Relaxed point defects in GaN (P63mc)

Each is one defect in a periodic cell, named by the atoms that it adds and removes. Nearby atoms may have rearranged, and its site needn't be the most stable one. Unless it was free, the lattice is the bulk crystal's, which may come from another functional.

Sn in place of one Ga atom (Ga35N36Sn, charge -1), loosely relaxed in r2SCAN:
72
Lattice="9.5494 0 0 4.7747 8.27 0 0 0 10.3669" pbc="T T T"
Sn 9.555 1.835 0.087
N 3.17 1.828 1.92
N 6.371 1.829 1.918
N 4.772 4.591 1.939
N 7.966 4.59 1.93
N 11.128 4.589 1.923
N 9.548 7.348 1.934
N 6.366 7.36 1.93
N 12.729 7.36 1.92
Ga 4.772 0.92 2.565
Ga 3.172 3.668 2.568
Ga 6.372 3.668 2.569
Ga 4.771 6.439 2.568
Ga 7.954 6.429 2.571
Ga 11.142 6.429 2.567
Ga 1.629 0.894 2.68
Ga 7.918 0.896 2.67
Ga 9.548 3.719 2.682
N 9.548 1.834 2.812
N 4.776 0.919 4.51
N 3.187 3.679 4.519
N 6.37 3.677 4.52
N 4.777 6.434 4.519
N 7.959 6.434 4.515
N 11.143 6.436 4.512
N 1.701 0.863 4.634
N 7.859 0.864 4.625
N 9.555 3.803 4.636
Ga 9.554 1.844 4.944
Ga 3.222 1.847 5.188
Ga 6.335 1.843 5.185
Ga 4.779 4.596 5.158
Ga 7.94 4.622 5.189
Ga 11.167 4.626 5.189
Ga 6.38 7.323 5.188
Ga 12.723 7.324 5.185
Ga 9.552 7.353 5.153
N 9.545 1.833 7.02
N 3.206 1.855 7.122
N 6.337 1.855 7.12
N 4.772 4.591 7.115
N 7.927 4.605 7.123
N 11.167 4.604 7.124
N 6.361 7.314 7.121
N 9.547 7.348 7.114
N 12.735 7.313 7.118
Ga 1.585 0.917 7.649
Ga 7.956 0.915 7.648
Ga 9.547 3.667 7.654
Ga 4.772 0.915 7.766
Ga 3.187 3.677 7.767
Ga 6.358 3.676 7.766
Ga 4.773 6.421 7.766
Ga 7.957 6.43 7.771
Ga 11.138 6.431 7.768
N 1.7 0.858 9.573
N 7.859 0.863 9.571
N 9.551 3.796 9.578
N 4.778 0.912 9.712
N 3.189 3.68 9.72
N 6.367 3.679 9.719
N 4.778 6.43 9.719
N 7.963 6.436 9.718
N 11.138 6.438 9.714
Ga 3.19 1.828 10.326
Ga 6.366 1.828 10.325
Ga 7.968 4.604 10.335
Ga 11.135 4.606 10.329
Ga 6.378 7.356 10.334
Ga 12.724 7.358 10.326
Ga 4.778 4.597 10.359
Ga 9.551 7.352 10.351

Sn in place of one Ga atom (Ga69N70Sn, charge +1), relaxed in r2SCAN:
140
Lattice="9.5494 5.5134 -5.1835 3.1831 11.0267 5.1835 11.141 -2.7567 5.1835" pbc="T T T"
N 7.955 4.593 -3.23
N 11.139 4.596 -3.23
N 9.548 7.35 -3.141
Ga 6.36 3.669 -2.584
Ga 9.548 3.673 -2.586
Ga 7.922 6.412 -2.553
Ga 11.173 6.413 -2.55
N 1.675 0.871 -0.673
N 6.365 3.673 -0.634
N 9.547 3.677 -0.638
N 12.727 3.676 -0.64
N 15.895 3.669 -0.64
N 7.954 6.428 -0.622
N 11.144 6.428 -0.619
N 14.324 6.432 -0.632
N 9.549 9.191 -0.619
N 12.733 9.187 -0.631
N 11.142 11.943 -0.632
Ga 3.239 1.845 0.011
Ga 6.378 1.837 0.006
Ga 9.546 1.839 -0.009
Ga 12.737 1.84 -0.011
Ga 4.781 4.597 0.008
Ga 7.956 4.588 0.009
Ga 11.138 4.588 0.008
Ga 14.311 4.595 0.005
Ga 17.451 4.6 0.006
Ga 9.548 7.349 0.01
Ga 6.361 7.351 0.009
Ga 12.735 7.353 0.014
Ga 15.911 7.356 0.007
Ga 7.951 10.107 0.008
Ga 11.145 10.108 0.014
Ga 14.325 10.108 0.009
Ga 12.735 12.856 0.007
N 9.541 1.846 1.946
N 12.743 1.847 1.945
N 4.771 -0.917 1.954
N 3.182 1.838 1.958
N 6.365 1.839 1.958
N 15.916 1.838 1.956
N 1.591 4.594 1.958
N 4.773 4.593 1.958
N 7.953 4.595 1.956
N 11.14 4.594 1.957
N 14.324 4.596 1.955
N 17.505 4.593 1.953
N 6.365 7.347 1.956
N 19.1 7.349 1.953
N 9.549 7.35 1.955
N 12.733 7.352 1.962
N 15.918 7.351 1.958
N 7.957 10.107 1.957
N 11.142 10.108 1.962
N 14.325 10.108 1.961
N 17.508 10.108 1.956
N 9.551 12.864 1.955
N 12.734 12.866 1.958
N 15.916 12.864 1.956
Ga 11.143 0.95 2.538
Ga 4.781 0.917 2.602
Ga 7.955 0.921 2.589
Ga 14.326 0.92 2.589
Ga 3.186 3.677 2.605
Ga 6.365 3.677 2.599
Ga 9.545 3.685 2.59
Ga 12.733 3.684 2.592
Ga 15.906 3.674 2.599
Ga 4.776 6.431 2.599
Ga 7.958 6.432 2.593
Ga 11.14 6.433 2.594
Ga 14.325 6.433 2.594
Ga 17.504 6.433 2.598
Ga 20.69 6.469 2.633
Ga 6.373 9.18 2.59
Ga 9.55 9.187 2.594
Ga 12.734 9.189 2.599
Ga 15.916 9.19 2.596
Ga 19.098 9.194 2.595
Ga 7.965 11.942 2.592
Ga 11.142 11.945 2.594
Ga 14.325 11.945 2.596
Ga 17.509 11.947 2.591
Ga 15.92 14.699 2.594
N 9.468 -1.886 4.51
N 7.961 0.917 4.546
N 14.324 0.917 4.547
N 11.143 1.013 4.51
N 6.367 3.676 4.55
N 9.546 3.693 4.543
N 12.739 3.692 4.545
N 15.915 3.674 4.549
N 4.776 6.43 4.55
N 7.962 6.433 4.545
N 11.141 6.432 4.545
N 14.327 6.432 4.544
N 17.509 6.427 4.546
N 3.184 9.19 4.547
N 6.381 9.174 4.543
N 9.551 9.186 4.545
N 19.098 9.182 4.544
N 7.977 11.94 4.545
N 11.144 11.945 4.544
N 17.508 11.945 4.542
N 20.675 11.929 4.544
N 12.733 9.188 4.555
N 15.916 9.189 4.553
N 14.325 11.943 4.553
Sn 11.142 -0.919 5.174
Ga 9.518 1.883 5.19
Ga 12.767 1.881 5.195
Ga 7.952 4.604 5.187
Ga 11.142 4.603 5.187
Ga 14.33 4.604 5.19
Ga 6.373 7.34 5.187
Ga 12.733 7.345 5.175
Ga 15.916 7.346 5.175
Ga 9.552 7.351 5.184
Ga 4.799 10.056 5.19
Ga 7.966 10.103 5.186
Ga 11.136 10.109 5.175
Ga 14.323 10.106 5.182
Ga 17.512 10.11 5.173
Ga 20.685 10.095 5.188
Ga 22.259 12.812 5.19
Ga 19.091 12.86 5.188
N 11.142 4.59 7.137
N 14.325 4.593 7.141
N 12.73 7.338 7.131
N 15.919 7.339 7.13
N 9.55 7.351 7.136
N 11.128 10.112 7.13
N 17.52 10.112 7.128
N 14.325 10.108 7.162
Ga 12.705 9.174 7.721
Ga 15.944 9.175 7.721
Ga 12.734 3.682 7.785
Ga 11.133 6.426 7.775
Ga 14.325 6.429 7.773
Ga 9.54 9.185 7.775

Sn in place of one Ga atom (Ga35N36Sn, atomic moments summing to 0.6 μB), relaxed in HSE06:
72
Lattice="9.5494 0 0 4.7747 8.27 0 0 0 10.3669" pbc="T T T"
Ga 3.226 1.843 0.001
Ga 6.341 1.843 0
Ga 7.944 4.621 0.002
Ga 11.171 4.623 0.001
Ga 6.385 7.318 0.002
Ga 12.729 7.32 0.002
N 4.78 4.592 1.945
N 9.555 7.348 1.946
N 3.188 1.834 1.951
N 6.373 1.834 1.951
N 7.965 4.593 1.952
N 11.146 4.593 1.951
N 6.372 7.35 1.953
N 12.738 7.35 1.952
N 9.557 1.836 2.066
Ga 1.627 0.9 2.63
Ga 4.781 0.912 2.591
Ga 7.936 0.9 2.63
Ga 3.19 3.674 2.589
Ga 6.37 3.674 2.589
Ga 9.555 3.707 2.63
Ga 4.78 6.427 2.59
Ga 7.967 6.432 2.592
Ga 11.144 6.432 2.592
N 4.783 0.917 4.538
N 3.194 3.677 4.537
N 6.372 3.677 4.537
N 4.783 6.43 4.537
N 7.969 6.434 4.539
N 11.148 6.434 4.539
N 1.607 0.914 4.567
N 7.959 0.915 4.567
N 9.557 3.685 4.568
Ga 3.202 1.844 5.177
Ga 6.365 1.844 5.177
Ga 9.558 1.839 5.176
Ga 4.783 4.594 5.179
Ga 7.956 4.601 5.177
Ga 11.16 4.601 5.177
Ga 6.375 7.339 5.177
Ga 12.741 7.34 5.177
Ga 9.558 7.352 5.18
N 3.197 1.841 7.125
N 6.361 1.842 7.125
N 9.554 1.836 7.143
N 4.779 4.592 7.132
N 7.952 4.598 7.125
N 11.156 4.598 7.124
N 6.37 7.336 7.124
N 9.554 7.348 7.132
N 12.739 7.336 7.124
Ga 1.617 0.903 7.718
Ga 7.942 0.904 7.718
Ga 9.554 3.698 7.717
Ga 4.78 0.915 7.768
Ga 3.19 3.674 7.768
Ga 6.368 3.674 7.768
Ga 4.78 6.426 7.769
Ga 7.964 6.43 7.768
Ga 11.145 6.431 7.768
N 1.683 0.868 9.678
N 4.783 0.914 9.72
N 7.886 0.872 9.678
N 3.19 3.675 9.725
N 6.374 3.675 9.724
N 9.556 3.775 9.677
N 4.782 6.432 9.725
N 7.969 6.435 9.721
N 11.146 6.436 9.721
Sn 9.56 1.84 10.363
Ga 4.782 4.594 10.361
Ga 9.558 7.352 10.362

Sn in place of one Ga atom (Ga35N36Sn, charge -1), relaxed in HSE06:
72
Lattice="9.5494 0 0 4.7747 8.27 0 0 0 10.3669" pbc="T T T"
Sn 9.557 1.834 0.094
N 3.173 1.828 1.924
N 6.373 1.829 1.924
N 4.774 4.593 1.939
N 7.967 4.591 1.932
N 11.13 4.591 1.926
N 9.548 7.349 1.936
N 6.368 7.361 1.932
N 12.729 7.361 1.926
Ga 4.773 0.919 2.567
Ga 3.173 3.669 2.563
Ga 6.374 3.668 2.565
Ga 4.773 6.443 2.565
Ga 7.954 6.43 2.569
Ga 11.142 6.43 2.568
Ga 1.621 0.901 2.672
Ga 7.926 0.901 2.669
Ga 9.549 3.712 2.674
N 9.547 1.837 2.827
N 4.776 0.918 4.514
N 3.188 3.679 4.517
N 6.367 3.677 4.518
N 4.776 6.433 4.517
N 7.959 6.434 4.515
N 11.142 6.435 4.516
N 1.703 0.861 4.628
N 7.852 0.859 4.626
N 9.554 3.803 4.63
Ga 9.552 1.84 4.935
Ga 3.219 1.845 5.185
Ga 6.335 1.842 5.184
Ga 4.778 4.597 5.158
Ga 7.941 4.621 5.185
Ga 11.164 4.622 5.186
Ga 6.38 7.324 5.183
Ga 12.721 7.323 5.184
Ga 9.55 7.352 5.156
N 9.546 1.834 7.021
N 3.209 1.856 7.12
N 6.334 1.854 7.12
N 4.773 4.592 7.118
N 7.926 4.606 7.12
N 11.168 4.606 7.122
N 6.362 7.313 7.117
N 9.547 7.348 7.12
N 12.732 7.313 7.119
Ga 1.588 0.916 7.644
Ga 7.956 0.917 7.645
Ga 9.547 3.67 7.648
Ga 4.772 0.916 7.772
Ga 3.187 3.677 7.766
Ga 6.359 3.676 7.765
Ga 4.773 6.424 7.764
Ga 7.955 6.43 7.773
Ga 11.138 6.43 7.772
N 1.696 0.86 9.564
N 7.865 0.866 9.567
N 9.551 3.789 9.571
N 4.777 0.917 9.721
N 3.188 3.678 9.721
N 6.367 3.677 9.719
N 4.777 6.432 9.719
N 7.961 6.433 9.722
N 11.141 6.435 9.721
Ga 3.184 1.827 10.331
Ga 6.371 1.826 10.33
Ga 7.972 4.599 10.336
Ga 11.132 4.6 10.332
Ga 6.377 7.361 10.335
Ga 12.725 7.362 10.331
Ga 4.778 4.596 10.357
Ga 9.551 7.352 10.351

S in place of one N atom (Ga36N35S, charge +1), relaxed in r2SCAN:
72
Lattice="9.5494 0 0 4.7747 8.27 0 0 0 10.3669" pbc="T T T"
Ga 4.779 4.598 0.006
Ga 9.555 7.355 0
N 3.212 1.839 1.947
N 6.339 1.841 1.948
S 9.553 1.839 1.919
N 7.942 4.617 1.946
N 11.158 4.618 1.947
N 6.378 7.324 1.947
N 12.723 7.325 1.948
N 4.775 4.594 1.955
N 9.551 7.351 1.956
Ga 4.776 0.918 2.592
Ga 3.189 3.678 2.595
Ga 6.361 3.679 2.596
Ga 4.776 6.425 2.596
Ga 7.96 6.433 2.591
Ga 11.142 6.433 2.592
Ga 1.808 0.793 2.697
Ga 7.745 0.795 2.696
Ga 9.55 3.926 2.696
N 4.782 0.922 4.54
N 3.189 3.68 4.541
N 6.372 3.681 4.542
N 4.781 6.436 4.543
N 7.966 6.438 4.54
N 11.146 6.439 4.54
N 1.62 0.91 4.596
N 7.944 0.911 4.594
N 9.555 3.707 4.595
Ga 9.556 1.843 5.177
Ga 3.214 1.857 5.205
Ga 6.349 1.858 5.205
Ga 4.78 4.598 5.189
Ga 7.939 4.613 5.205
Ga 11.172 4.613 5.205
Ga 6.372 7.327 5.205
Ga 12.74 7.328 5.205
Ga 9.556 7.356 5.19
N 3.199 1.847 7.137
N 6.352 1.848 7.137
N 9.55 1.838 7.137
N 4.775 4.594 7.14
N 7.943 4.604 7.138
N 11.158 4.603 7.138
N 6.367 7.332 7.138
N 12.735 7.333 7.138
N 9.551 7.352 7.139
Ga 1.62 0.902 7.718
Ga 7.931 0.904 7.719
Ga 9.55 3.708 7.717
Ga 4.776 0.916 7.786
Ga 3.189 3.678 7.787
Ga 6.361 3.679 7.787
Ga 4.776 6.425 7.787
Ga 7.962 6.435 7.786
Ga 11.139 6.435 7.786
N 1.627 0.904 9.669
N 4.781 0.92 9.733
N 7.936 0.906 9.67
N 3.187 3.678 9.739
N 6.373 3.678 9.738
N 9.554 3.716 9.668
N 4.78 6.437 9.738
N 7.966 6.437 9.733
N 11.145 6.438 9.733
Ga 9.557 1.844 10.024
Ga 3.19 1.839 10.356
Ga 6.371 1.84 10.356
Ga 7.963 4.6 10.355
Ga 11.145 4.601 10.355
Ga 6.373 7.354 10.355
Ga 12.736 7.355 10.356

S in place of one N atom (Ga36N35S, charge +1), loosely relaxed in HSE06:
72
Lattice="9.5494 0 0 4.7747 8.27 0 0 0 10.3669" pbc="T T T"
Ga 4.78 4.598 0.008
N 3.213 1.84 1.948
N 6.339 1.841 1.948
S 9.552 1.84 1.909
N 7.941 4.617 1.947
N 11.158 4.618 1.947
N 6.378 7.324 1.947
N 12.723 7.325 1.947
N 4.775 4.594 1.958
N 9.55 7.351 1.957
Ga 4.777 0.919 2.592
Ga 3.189 3.678 2.598
Ga 6.361 3.679 2.599
Ga 4.775 6.425 2.599
Ga 7.96 6.433 2.592
Ga 11.142 6.433 2.592
Ga 1.816 0.789 2.697
Ga 7.737 0.79 2.697
Ga 9.549 3.934 2.697
N 4.781 0.922 4.542
N 3.19 3.68 4.546
N 6.372 3.68 4.546
N 4.781 6.436 4.546
N 7.966 6.438 4.542
N 11.146 6.438 4.542
N 1.621 0.908 4.593
N 7.941 0.91 4.592
N 9.555 3.708 4.593
Ga 9.556 1.842 5.172
Ga 3.212 1.855 5.207
Ga 6.349 1.856 5.207
Ga 4.78 4.598 5.19
Ga 7.94 4.613 5.207
Ga 11.17 4.612 5.207
Ga 6.372 7.328 5.208
Ga 12.739 7.329 5.207
Ga 9.556 7.356 5.191
N 3.199 1.847 7.141
N 6.352 1.847 7.141
N 9.551 1.838 7.132
N 4.775 4.594 7.143
N 7.943 4.604 7.141
N 11.157 4.603 7.14
N 6.367 7.333 7.141
N 12.734 7.333 7.141
N 9.551 7.351 7.14
Ga 1.62 0.903 7.716
Ga 7.933 0.904 7.717
Ga 9.55 3.707 7.716
Ga 4.776 0.915 7.784
Ga 3.189 3.679 7.787
Ga 6.362 3.679 7.786
Ga 4.776 6.426 7.786
Ga 7.963 6.435 7.784
Ga 11.139 6.435 7.784
N 1.628 0.905 9.668
N 4.781 0.92 9.732
N 7.936 0.907 9.669
N 3.188 3.679 9.74
N 6.373 3.679 9.739
N 9.555 3.715 9.667
N 4.781 6.437 9.739
N 7.966 6.438 9.732
N 11.145 6.439 9.732
Ga 9.556 1.843 10.009
Ga 3.192 1.84 10.353
Ga 6.37 1.841 10.354
Ga 7.963 4.602 10.352
Ga 11.146 4.603 10.353
Ga 6.374 7.354 10.352
Ga 9.555 7.356 10.366
Ga 12.736 7.354 10.353

S in place of one N atom (Ga36N35S, atomic moments summing to 0.6 μB), relaxed in HSE06:
72
Lattice="9.5494 0 0 4.7747 8.27 0 0 0 10.3669" pbc="T T T"
Ga 4.779 4.597 0.007
N 3.215 1.842 1.947
N 6.339 1.844 1.946
S 9.553 1.842 1.923
N 7.941 4.621 1.945
N 11.161 4.62 1.945
N 6.379 7.324 1.945
N 12.725 7.324 1.945
N 4.776 4.595 1.957
N 9.552 7.353 1.952
Ga 4.777 0.917 2.593
Ga 3.19 3.679 2.595
Ga 6.362 3.68 2.596
Ga 4.777 6.425 2.597
Ga 7.963 6.436 2.593
Ga 11.142 6.435 2.593
Ga 1.82 0.787 2.698
Ga 7.734 0.788 2.697
Ga 9.551 3.942 2.698
N 4.779 0.922 4.543
N 3.188 3.679 4.543
N 6.371 3.679 4.543
N 4.779 6.435 4.544
N 7.963 6.437 4.544
N 11.146 6.437 4.543
N 1.618 0.908 4.595
N 7.942 0.909 4.593
N 9.554 3.705 4.594
Ga 9.555 1.842 5.176
Ga 3.21 1.855 5.206
Ga 6.35 1.855 5.205
Ga 4.779 4.597 5.188
Ga 7.939 4.611 5.206
Ga 11.169 4.611 5.206
Ga 6.37 7.328 5.207
Ga 12.739 7.329 5.207
Ga 9.555 7.355 5.188
N 3.199 1.847 7.14
N 6.355 1.848 7.139
N 9.552 1.839 7.141
N 4.777 4.595 7.14
N 7.945 4.604 7.139
N 11.158 4.603 7.14
N 6.368 7.335 7.141
N 12.736 7.336 7.141
N 9.552 7.352 7.138
Ga 1.62 0.904 7.722
Ga 7.933 0.905 7.722
Ga 9.551 3.708 7.72
Ga 4.777 0.917 7.783
Ga 3.19 3.679 7.786
Ga 6.363 3.679 7.786
Ga 4.777 6.425 7.786
Ga 7.963 6.435 7.783
Ga 11.141 6.434 7.783
N 1.626 0.904 9.673
N 4.78 0.92 9.73
N 7.935 0.906 9.674
N 3.187 3.678 9.737
N 6.371 3.678 9.737
N 9.553 3.715 9.671
N 4.779 6.436 9.736
N 7.965 6.437 9.729
N 11.144 6.437 9.73
Ga 9.556 1.843 10.016
Ga 3.192 1.839 10.354
Ga 6.369 1.84 10.354
Ga 7.962 4.601 10.353
Ga 11.146 4.602 10.353
Ga 6.374 7.352 10.353
Ga 9.555 7.355 10.363
Ga 12.735 7.353 10.353

Zr in place of one Ga atom (Ga35N36Zr, charge +1), loosely relaxed in r2SCAN:
72
Lattice="9.5494 0 0 4.7747 8.27 0 0 0 10.3669" pbc="T T T"
Ga 3.237 1.849 0.008
Ga 6.324 1.846 0.009
Ga 4.784 4.598 0
Ga 7.939 4.636 0.009
Ga 11.178 4.632 0.008
Ga 6.396 7.309 0.008
Ga 12.718 7.307 0.009
N 4.779 4.594 1.946
N 9.553 7.35 1.946
N 3.185 1.836 1.954
N 6.371 1.836 1.955
N 9.551 1.836 2.033
N 7.964 4.592 1.954
N 11.144 4.591 1.954
N 6.37 7.352 1.954
N 12.736 7.351 1.955
Ga 1.623 0.902 2.637
Ga 4.778 0.912 2.595
Ga 7.932 0.901 2.639
Ga 3.191 3.677 2.594
Ga 6.366 3.677 2.594
Ga 9.553 3.706 2.637
Ga 4.779 6.426 2.595
Ga 7.966 6.434 2.596
Ga 11.14 6.433 2.595
N 4.782 0.92 4.539
N 3.194 3.68 4.54
N 6.372 3.68 4.54
N 4.782 6.433 4.54
N 7.966 6.436 4.541
N 11.146 6.436 4.539
N 1.6 0.921 4.573
N 7.963 0.92 4.574
N 9.557 3.681 4.573
Ga 3.201 1.848 5.179
Ga 6.362 1.847 5.179
Ga 9.557 1.841 5.199
Ga 4.782 4.597 5.184
Ga 7.954 4.603 5.181
Ga 11.16 4.603 5.179
Ga 6.373 7.342 5.181
Ga 12.739 7.341 5.179
Ga 9.556 7.354 5.18
N 3.196 1.844 7.126
N 6.358 1.844 7.127
N 4.779 4.594 7.137
N 7.951 4.599 7.129
N 11.155 4.598 7.126
N 6.37 7.338 7.129
N 12.736 7.335 7.127
N 9.553 7.35 7.131
N 9.551 1.835 7.183
Ga 1.63 0.899 7.723
Ga 7.923 0.896 7.719
Ga 9.554 3.713 7.723
Ga 4.777 0.916 7.764
Ga 3.191 3.677 7.769
Ga 6.367 3.677 7.769
Ga 4.779 6.428 7.769
Ga 7.964 6.433 7.765
Ga 11.142 6.431 7.764
N 1.702 0.871 9.689
N 4.78 0.914 9.717
N 7.857 0.86 9.687
N 3.192 3.679 9.726
N 6.379 3.677 9.727
N 9.564 3.79 9.689
N 4.783 6.441 9.727
N 7.972 6.437 9.716
N 11.141 6.436 9.718
Zr 9.548 1.833 10.325
Ga 9.557 7.354 10.366

Zr in place of one Ga atom (Ga35N36Zr, charge +1), relaxed in HSE06:
72
Lattice="9.5494 0 0 4.7747 8.27 0 0 0 10.3669" pbc="T T T"
Ga 3.234 1.848 0.007
Ga 6.325 1.845 0.008
Ga 7.942 4.635 0.007
Ga 11.176 4.63 0.007
Ga 6.396 7.313 0.006
Ga 12.718 7.308 0.008
Ga 9.557 7.353 0
N 4.779 4.594 1.947
N 9.552 7.35 1.949
N 3.184 1.837 1.956
N 6.371 1.836 1.956
N 9.55 1.836 2.015
N 7.963 4.592 1.954
N 11.143 4.591 1.955
N 6.37 7.352 1.954
N 12.736 7.351 1.956
Ga 1.621 0.904 2.632
Ga 4.777 0.913 2.596
Ga 7.933 0.902 2.634
Ga 3.191 3.677 2.594
Ga 6.366 3.678 2.594
Ga 9.553 3.704 2.632
Ga 4.779 6.427 2.594
Ga 7.966 6.434 2.597
Ga 11.139 6.433 2.596
N 4.782 0.92 4.541
N 3.194 3.68 4.541
N 6.373 3.68 4.541
N 4.784 6.433 4.541
N 7.968 6.436 4.542
N 11.147 6.436 4.541
N 1.601 0.921 4.569
N 7.964 0.92 4.57
N 9.557 3.68 4.57
Ga 3.201 1.847 5.178
Ga 6.363 1.848 5.178
Ga 9.556 1.84 5.196
Ga 4.783 4.598 5.182
Ga 7.956 4.603 5.18
Ga 11.159 4.602 5.179
Ga 6.374 7.343 5.179
Ga 12.74 7.341 5.178
Ga 9.557 7.354 5.181
N 3.196 1.844 7.127
N 6.358 1.844 7.128
N 4.779 4.594 7.138
N 7.952 4.598 7.13
N 11.155 4.597 7.128
N 6.37 7.339 7.129
N 9.553 7.35 7.136
N 12.736 7.336 7.128
N 9.551 1.834 7.185
Ga 1.63 0.899 7.722
Ga 7.923 0.896 7.719
Ga 9.554 3.713 7.723
Ga 4.777 0.916 7.766
Ga 3.19 3.677 7.769
Ga 6.367 3.677 7.769
Ga 4.779 6.429 7.769
Ga 7.964 6.432 7.766
Ga 11.142 6.431 7.766
N 1.688 0.879 9.692
N 4.78 0.916 9.721
N 7.869 0.867 9.692
N 3.192 3.679 9.728
N 6.38 3.676 9.729
N 9.564 3.774 9.693
N 4.784 6.442 9.729
N 7.971 6.437 9.72
N 11.142 6.434 9.721
Zr 9.547 1.832 10.322
Ga 4.785 4.599 10.366

Zr in place of one Ga atom (Ga35N36Zr, atomic moments summing to 0.6 μB), loosely relaxed in HSE06:
72
Lattice="9.5494 0 0 4.7747 8.27 0 0 0 10.3669" pbc="T T T"
Ga 6.321 1.847 0.01
Ga 3.235 1.851 0.009
Ga 4.783 4.598 -0.001
Ga 7.937 4.634 0.007
Ga 11.176 4.627 0.008
Ga 6.393 7.309 0.007
Ga 12.72 7.307 0.008
Ga 9.556 7.353 0
N 4.78 4.595 1.948
N 9.554 7.351 1.949
N 3.188 1.838 1.957
N 6.37 1.837 1.957
N 9.551 1.834 2.019
N 7.963 4.595 1.955
N 11.146 4.594 1.956
N 6.371 7.351 1.955
N 12.737 7.35 1.955
Ga 1.625 0.902 2.63
Ga 4.778 0.913 2.599
Ga 7.931 0.9 2.634
Ga 3.193 3.679 2.594
Ga 6.366 3.678 2.594
Ga 9.554 3.706 2.628
Ga 4.779 6.427 2.594
Ga 7.967 6.435 2.598
Ga 11.141 6.434 2.598
N 4.781 0.919 4.544
N 3.192 3.68 4.541
N 6.372 3.679 4.541
N 4.781 6.433 4.542
N 7.967 6.435 4.543
N 11.146 6.435 4.543
N 1.599 0.92 4.569
N 7.962 0.919 4.571
N 9.556 3.678 4.566
Ga 3.199 1.847 5.177
Ga 6.363 1.846 5.179
Ga 9.555 1.839 5.196
Ga 4.782 4.597 5.181
Ga 7.956 4.601 5.179
Ga 11.157 4.601 5.178
Ga 6.373 7.342 5.178
Ga 12.739 7.34 5.179
Ga 9.557 7.353 5.183
N 3.197 1.844 7.125
N 6.359 1.844 7.128
N 4.781 4.595 7.135
N 7.953 4.6 7.128
N 11.155 4.599 7.127
N 6.372 7.34 7.128
N 12.735 7.339 7.129
N 9.554 7.352 7.136
N 9.552 1.835 7.18
Ga 1.63 0.901 7.722
Ga 7.926 0.899 7.721
Ga 9.554 3.712 7.722
Ga 4.777 0.918 7.767
Ga 3.191 3.678 7.769
Ga 6.368 3.678 7.77
Ga 4.779 6.43 7.768
Ga 7.964 6.433 7.767
Ga 11.143 6.431 7.767
N 1.696 0.873 9.69
N 4.778 0.915 9.721
N 7.863 0.867 9.694
N 3.191 3.679 9.725
N 6.377 3.677 9.727
N 9.561 3.777 9.691
N 4.781 6.44 9.726
N 7.971 6.437 9.719
N 11.14 6.433 9.722
Zr 9.555 1.828 10.321

P in place of one Ga atom (Ga35N36P, charge +2), relaxed in r2SCAN:
72
Lattice="9.5494 0 0 4.7747 8.27 0 0 0 10.3669" pbc="T T T"
P 9.558 1.84 0.004
Ga 3.204 1.878 0.019
Ga 6.364 1.879 0.02
Ga 4.782 4.597 0.006
Ga 7.926 4.593 0.02
Ga 11.188 4.59 0.02
Ga 6.351 7.323 0.019
Ga 12.767 7.325 0.02
Ga 9.56 7.357 0.016
N 9.553 1.838 1.699
N 3.187 1.84 1.947
N 6.37 1.841 1.948
N 7.956 4.592 1.947
N 11.147 4.592 1.948
N 6.366 7.346 1.947
N 12.739 7.347 1.949
N 4.777 4.592 1.955
N 9.553 7.35 1.959
Ga 1.624 0.9 2.566
Ga 4.778 0.913 2.605
Ga 7.931 0.901 2.568
Ga 3.191 3.677 2.611
Ga 6.363 3.678 2.611
Ga 9.552 3.709 2.566
Ga 4.778 6.423 2.611
Ga 7.966 6.434 2.605
Ga 11.14 6.434 2.606
N 1.587 0.926 4.505
N 7.975 0.927 4.507
N 9.555 3.666 4.506
N 4.781 0.924 4.553
N 3.187 3.676 4.556
N 6.375 3.677 4.556
N 4.781 6.437 4.556
N 7.962 6.433 4.553
N 11.15 6.433 4.554
Ga 3.185 1.838 5.18
Ga 6.376 1.839 5.181
Ga 9.556 1.84 5.154
Ga 4.78 4.596 5.184
Ga 7.966 4.594 5.182
Ga 11.144 4.594 5.181
Ga 6.371 7.357 5.181
Ga 9.556 7.354 5.184
Ga 12.74 7.357 5.182
N 9.553 1.836 7.103
N 4.777 4.592 7.135
N 9.553 7.35 7.136
N 3.172 1.827 7.155
N 6.384 1.828 7.156
N 7.975 4.585 7.156
N 11.13 4.585 7.155
N 6.369 7.365 7.156
N 12.737 7.366 7.156
Ga 1.572 0.931 7.748
Ga 9.553 3.646 7.749
Ga 4.779 0.911 7.763
Ga 7.985 0.931 7.75
Ga 3.19 3.676 7.76
Ga 6.365 3.677 7.761
Ga 4.778 6.425 7.762
Ga 7.967 6.435 7.762
Ga 11.139 6.435 7.762
N 4.785 0.923 9.727
N 3.192 3.679 9.715
N 6.373 3.681 9.716
N 4.785 6.432 9.717
N 7.969 6.436 9.727
N 11.151 6.436 9.727
N 1.395 1.042 9.806
N 8.17 1.039 9.808
N 9.56 3.439 9.807
